Relaxed structures from a DFT study of SiH2Cl adsorbed on Mo(110)

They can include metastable forms and reference structures, such as a clean host or a free molecule. Learned potentials proposed many of the starting structures, and made any amorphous part.

A slab (ClH2Mo64Si), relaxed in rev-vdW-DF2 with the first 32 atoms held:
68
Lattice="10.9074 0 0 -3.6358 10.2836 0 0 0 25" pbc="T T F"
Mo 0 0 6
Mo 2.727 0 6
Mo 5.454 0 6
Mo 8.181 0 6
Mo -0.909 2.571 6
Mo 1.818 2.571 6
Mo 4.545 2.571 6
Mo 7.272 2.571 6
Mo -1.818 5.142 6
Mo 0.909 5.142 6
Mo 3.636 5.142 6
Mo 6.363 5.142 6
Mo -2.727 7.713 6
Mo 0 7.713 6
Mo 2.727 7.713 6
Mo 5.454 7.713 6
Mo 0.909 1.285 8.226
Mo 3.636 1.285 8.226
Mo 6.363 1.285 8.226
Mo 9.089 1.285 8.226
Mo 0 3.856 8.226
Mo 2.727 3.856 8.226
Mo 5.454 3.856 8.226
Mo 8.181 3.856 8.226
Mo -0.909 6.427 8.226
Mo 1.818 6.427 8.226
Mo 4.545 6.427 8.226
Mo 7.272 6.427 8.226
Mo -1.818 8.998 8.226
Mo 0.909 8.998 8.226
Mo 3.636 8.998 8.226
Mo 6.363 8.998 8.226
Mo 7.263 2.545 10.442
Mo 0.027 7.735 10.433
Mo 2.724 0.004 10.47
Mo 5.459 0.005 10.468
Mo 10.905 0.002 10.459
Mo 1.812 2.578 10.469
Mo 4.54 2.574 10.473
Mo 9.992 2.578 10.466
Mo 0.907 5.144 10.467
Mo 3.636 5.146 10.459
Mo 6.37 5.13 10.473
Mo -1.823 5.156 10.453
Mo -2.708 7.726 10.46
Mo 2.731 7.71 10.458
Mo 5.464 7.709 10.469
Mo 4.549 10.279 10.459
Mo 9.107 1.249 12.609
Mo 0.898 1.307 12.605
Mo 3.644 1.275 12.605
Mo 6.355 1.277 12.593
Mo 8.188 3.802 12.63
Mo 0.014 3.855 12.642
Mo 2.706 3.859 12.609
Mo 5.427 3.858 12.589
Mo -0.876 6.435 12.601
Mo 1.832 6.411 12.613
Mo 4.518 6.43 12.622
Mo -1.828 9.007 12.601
Mo 0.895 8.989 12.591
Mo 3.631 8.993 12.594
Mo 6.346 9.032 12.621
Mo 7.195 6.484 12.677
H 8.01 3.919 14.466
Si 8.702 5.461 14.473
H 7.165 6.284 14.507
Cl -1.903 5.508 16.522

A slab (ClH2Mo64Si), relaxed in rev-vdW-DF2 with the first 32 atoms held:
68
Lattice="10.9074 0 0 -3.6358 10.2836 0 0 0 25" pbc="T T F"
Mo 0 0 6
Mo 2.727 0 6
Mo 5.454 0 6
Mo 8.181 0 6
Mo -0.909 2.571 6
Mo 1.818 2.571 6
Mo 4.545 2.571 6
Mo 7.272 2.571 6
Mo -1.818 5.142 6
Mo 0.909 5.142 6
Mo 3.636 5.142 6
Mo 6.363 5.142 6
Mo -2.727 7.713 6
Mo 0 7.713 6
Mo 2.727 7.713 6
Mo 5.454 7.713 6
Mo 0.909 1.285 8.226
Mo 3.636 1.285 8.226
Mo 6.363 1.285 8.226
Mo 9.089 1.285 8.226
Mo 0 3.856 8.226
Mo 2.727 3.856 8.226
Mo 5.454 3.856 8.226
Mo 8.181 3.856 8.226
Mo -0.909 6.427 8.226
Mo 1.818 6.427 8.226
Mo 4.545 6.427 8.226
Mo 7.272 6.427 8.226
Mo -1.818 8.998 8.226
Mo 0.909 8.998 8.226
Mo 3.636 8.998 8.226
Mo 6.363 8.998 8.226
Mo 7.256 2.549 10.437
Mo -1.806 5.134 10.444
Mo 0.015 7.734 10.437
Mo 0 0 10.456
Mo 2.722 0.003 10.469
Mo 5.455 -0.001 10.471
Mo 1.808 2.578 10.467
Mo 4.54 2.575 10.469
Mo 9.992 2.566 10.467
Mo 0.911 5.149 10.467
Mo 3.636 5.142 10.456
Mo 6.368 5.138 10.474
Mo -2.721 7.709 10.474
Mo 2.732 7.711 10.466
Mo 5.459 7.709 10.457
Mo 4.548 10.28 10.467
Mo 0.907 1.282 12.617
Mo 3.638 1.284 12.6
Mo 6.362 1.277 12.597
Mo 9.099 1.272 12.598
Mo 8.167 3.84 12.635
Mo 2.729 3.86 12.617
Mo 5.427 3.86 12.605
Mo -0.898 6.446 12.634
Mo 1.834 6.423 12.598
Mo 4.551 6.422 12.612
Mo 7.214 6.468 12.613
Mo -1.831 9.023 12.605
Mo 0.917 9.002 12.597
Mo 3.636 8.998 12.598
Mo 6.37 8.994 12.612
Mo 0.051 3.82 12.672
H 7.793 4.419 14.363
H -1.567 6.606 14.364
Si -1.444 4.878 14.502
Cl -1.386 4.837 16.569

A slab (ClH2Mo64Si), relaxed in rev-vdW-DF2 with the first 32 atoms held:
68
Lattice="10.9074 0 0 -3.6358 10.2836 0 0 0 25" pbc="T T F"
Mo 0 0 6
Mo 2.727 0 6
Mo 5.454 0 6
Mo 8.181 0 6
Mo -0.909 2.571 6
Mo 1.818 2.571 6
Mo 4.545 2.571 6
Mo 7.272 2.571 6
Mo -1.818 5.142 6
Mo 0.909 5.142 6
Mo 3.636 5.142 6
Mo 6.363 5.142 6
Mo -2.727 7.713 6
Mo 0 7.713 6
Mo 2.727 7.713 6
Mo 5.454 7.713 6
Mo 0.909 1.285 8.226
Mo 3.636 1.285 8.226
Mo 6.363 1.285 8.226
Mo 9.089 1.285 8.226
Mo 0 3.856 8.226
Mo 2.727 3.856 8.226
Mo 5.454 3.856 8.226
Mo 8.181 3.856 8.226
Mo -0.909 6.427 8.226
Mo 1.818 6.427 8.226
Mo 4.545 6.427 8.226
Mo 7.272 6.427 8.226
Mo -1.818 8.998 8.226
Mo 0.909 8.998 8.226
Mo 3.636 8.998 8.226
Mo 6.363 8.998 8.226
Mo 0.013 0.025 10.433
Mo 3.617 5.121 10.433
Mo 2.734 -0.001 10.462
Mo -0.914 2.585 10.453
Mo 1.818 2.571 10.463
Mo 4.548 2.564 10.462
Mo 7.271 2.572 10.452
Mo 0.894 5.142 10.453
Mo 6.358 5.134 10.47
Mo 9.078 5.15 10.461
Mo -2.721 7.72 10.47
Mo -0.001 7.713 10.452
Mo 2.73 7.71 10.474
Mo 5.462 7.707 10.473
Mo 1.824 10.279 10.471
Mo 4.549 10.282 10.474
Mo 0.928 1.275 12.585
Mo 3.617 1.299 12.618
Mo 6.345 1.282 12.603
Mo 9.053 1.324 12.609
Mo 2.743 3.842 12.585
Mo 5.466 3.841 12.607
Mo 8.177 3.848 12.622
Mo -0.009 3.863 12.581
Mo -0.902 6.434 12.622
Mo 1.77 6.449 12.61
Mo 4.506 6.362 12.636
Mo -1.799 8.992 12.607
Mo 0.906 9.016 12.603
Mo 6.412 9.057 12.636
Mo 7.326 6.389 12.668
Mo 3.63 9.003 12.705
H 3.198 7.206 13.742
H 5.179 10.009 13.742
Si 5.789 7.476 14.424
Cl 5.461 7.708 16.452
